Relaxed structures from a DFT study of Ti(HCl)(NH2)Cl3 adsorbed on N/Ti-terminated TiN(100)

They can include metastable forms and reference structures, such as a clean host or a free molecule. Learned potentials proposed many of the starting structures, and made any amorphous part.

A slab (Cl4H3N49Ti49), relaxed in rev-vdW-DF2 with the first 48 atoms held:
105
Lattice="10.7848 0 0 -4.148 9.9552 0 0 0 25" pbc="T T F"
N 0.01 0 6
Ti 2.084 0.415 6
N 4.158 0.83 6
Ti 6.232 1.244 6
N 8.306 1.659 6
Ti -0.405 2.074 6
N 1.669 2.489 6
Ti 3.743 2.904 6
N 5.817 3.318 6
Ti 7.891 3.733 6
N -0.82 4.148 6
Ti 1.254 4.563 6
N 3.328 4.978 6
Ti 5.402 5.392 6
N 7.476 5.807 6
Ti -1.234 6.222 6
N 0.84 6.637 6
Ti 2.914 7.052 6
N 4.988 7.466 6
Ti 7.062 7.881 6
N -1.649 8.296 6
Ti 0.425 8.711 6
N 2.499 9.126 6
Ti 4.573 9.54 6
Ti 0.01 0 8.115
N 2.084 0.415 8.115
Ti 4.158 0.83 8.115
N 6.232 1.244 8.115
Ti 8.306 1.659 8.115
N -0.405 2.074 8.115
Ti 1.669 2.489 8.115
N 3.743 2.904 8.115
Ti 5.817 3.318 8.115
N 7.891 3.733 8.115
Ti -0.82 4.148 8.115
N 1.254 4.563 8.115
Ti 3.328 4.978 8.115
N 5.402 5.392 8.115
Ti 7.476 5.807 8.115
N -1.234 6.222 8.115
Ti 0.84 6.637 8.115
N 2.914 7.052 8.115
Ti 4.988 7.466 8.115
N 7.062 7.881 8.115
Ti -1.649 8.296 8.115
N 0.425 8.711 8.115
Ti 2.499 9.126 8.115
N 4.573 9.54 8.115
Ti 2.086 0.391 10.217
N 4.159 0.826 10.239
Ti 6.232 1.245 10.213
N 8.305 1.661 10.239
Ti -0.407 2.095 10.216
N 1.669 2.492 10.239
Ti 3.737 2.909 10.209
N 5.82 3.319 10.239
Ti 7.908 3.759 10.224
Ti 1.22 4.593 10.226
N 3.326 4.978 10.238
Ti 5.426 5.399 10.219
Ti 2.885 7.043 10.22
N 4.987 7.466 10.241
Ti 7.095 7.859 10.224
Ti 0.408 8.676 10.226
N 2.496 9.124 10.239
Ti 4.58 9.535 10.209
N -4.137 9.953 10.238
N -0.822 4.157 10.263
N 7.486 5.809 10.263
N 0.831 6.636 10.255
N -1.647 8.287 10.262
Ti -1.235 6.223 10.41
Ti 10.778 0.005 12.222
Ti 4.171 0.844 12.225
Ti 8.292 1.646 12.225
Ti 1.685 2.483 12.221
Ti 5.812 3.301 12.227
Ti 3.341 4.966 12.22
Ti 4.977 7.479 12.224
Ti 2.507 9.142 12.223
N 2.078 0.447 12.332
N -0.401 2.044 12.333
N 7.875 3.705 12.341
N 1.279 4.549 12.345
N 5.37 5.384 12.336
N 7.037 7.898 12.338
N 0.446 8.737 12.346
N 6.232 1.243 12.38
N 3.744 2.902 12.377
Ti -0.809 4.078 12.36
Ti 7.406 5.791 12.371
Ti 0.894 6.65 12.406
N 2.939 7.058 12.354
Ti -1.662 8.364 12.367
N 4.571 9.541 12.377
N -1.244 6.22 12.473
Ti -1.219 6.237 14.444
N 0.811 6.632 14.555
Cl -0.702 3.916 14.883
Cl 7.234 5.754 14.875
Cl -1.63 8.553 14.872
H 1.377 5.9 14.992
H 1.05 7.524 14.998
H -1.018 4.91 17.296
Cl -1.082 6.202 17.405

A slab (Cl4H3N49Ti49, net moment 0.4 μB), relaxed in rev-vdW-DF2 with the first 48 atoms held:
105
Lattice="10.7848 0 0 -4.148 9.9552 0 0 0 25" pbc="T T F"
N 0.01 0 6
Ti 2.084 0.415 6
N 4.158 0.83 6
Ti 6.232 1.244 6
N 8.306 1.659 6
Ti -0.405 2.074 6
N 1.669 2.489 6
Ti 3.743 2.904 6
N 5.817 3.318 6
Ti 7.891 3.733 6
N -0.82 4.148 6
Ti 1.254 4.563 6
N 3.328 4.978 6
Ti 5.402 5.392 6
N 7.476 5.807 6
Ti -1.234 6.222 6
N 0.84 6.637 6
Ti 2.914 7.052 6
N 4.988 7.466 6
Ti 7.062 7.881 6
N -1.649 8.296 6
Ti 0.425 8.711 6
N 2.499 9.126 6
Ti 4.573 9.54 6
Ti 0.01 0 8.115
N 2.084 0.415 8.115
Ti 4.158 0.83 8.115
N 6.232 1.244 8.115
Ti 8.306 1.659 8.115
N -0.405 2.074 8.115
Ti 1.669 2.489 8.115
N 3.743 2.904 8.115
Ti 5.817 3.318 8.115
N 7.891 3.733 8.115
Ti -0.82 4.148 8.115
N 1.254 4.563 8.115
Ti 3.328 4.978 8.115
N 5.402 5.392 8.115
Ti 7.476 5.807 8.115
N -1.234 6.222 8.115
Ti 0.84 6.637 8.115
N 2.914 7.052 8.115
Ti 4.988 7.466 8.115
N 7.062 7.881 8.115
Ti -1.649 8.296 8.115
N 0.425 8.711 8.115
Ti 2.499 9.126 8.115
N 4.573 9.54 8.115
Ti 2.084 0.416 10.211
N 4.157 0.832 10.239
Ti 6.229 1.268 10.217
N 8.305 1.662 10.24
Ti -0.411 2.078 10.209
N 1.672 2.489 10.237
Ti 3.761 2.925 10.229
Ti 7.857 3.762 10.226
N -0.824 4.148 10.237
Ti 1.269 4.566 10.214
Ti -1.266 6.212 10.22
N 0.838 6.637 10.236
Ti 2.949 7.035 10.225
Ti 7.041 7.848 10.229
N -1.653 8.295 10.238
Ti 0.433 8.71 10.209
N 2.5 9.126 10.237
Ti 4.574 9.516 10.216
N -4.138 9.95 10.24
N 5.815 3.329 10.261
N 3.34 4.979 10.262
N 7.468 5.806 10.252
N 4.991 7.455 10.262
Ti 5.414 5.392 10.41
Ti 0.019 0.012 12.226
Ti 4.148 0.822 12.228
Ti 8.318 1.653 12.224
Ti 1.661 2.467 12.222
Ti -0.807 4.136 12.218
Ti 0.826 6.651 12.217
Ti -1.643 8.313 12.222
Ti 2.485 9.129 12.221
N 6.236 1.212 12.323
N 7.919 3.718 12.345
N 1.234 4.555 12.342
Ti 3.26 4.965 12.313
N -1.202 6.23 12.343
N 2.888 7.062 12.344
N 4.567 9.565 12.33
N 2.083 0.414 12.376
N -0.405 2.071 12.376
N 3.719 2.886 12.36
Ti 5.827 3.268 12.367
Ti 7.525 5.816 12.393
Ti 4.979 7.518 12.357
N 7.079 7.907 12.36
N 0.422 8.713 12.375
N 5.396 5.387 12.55
N 7.582 5.821 14.531
Ti 5.626 5.364 14.652
Cl 5.88 3.013 14.822
Cl 4.85 7.716 14.859
H 8.163 5.107 14.984
Cl 2.777 5.187 15.032
H 7.792 6.714 14.99
H 3.315 6.422 15.171
Cl 5.581 5.396 16.977
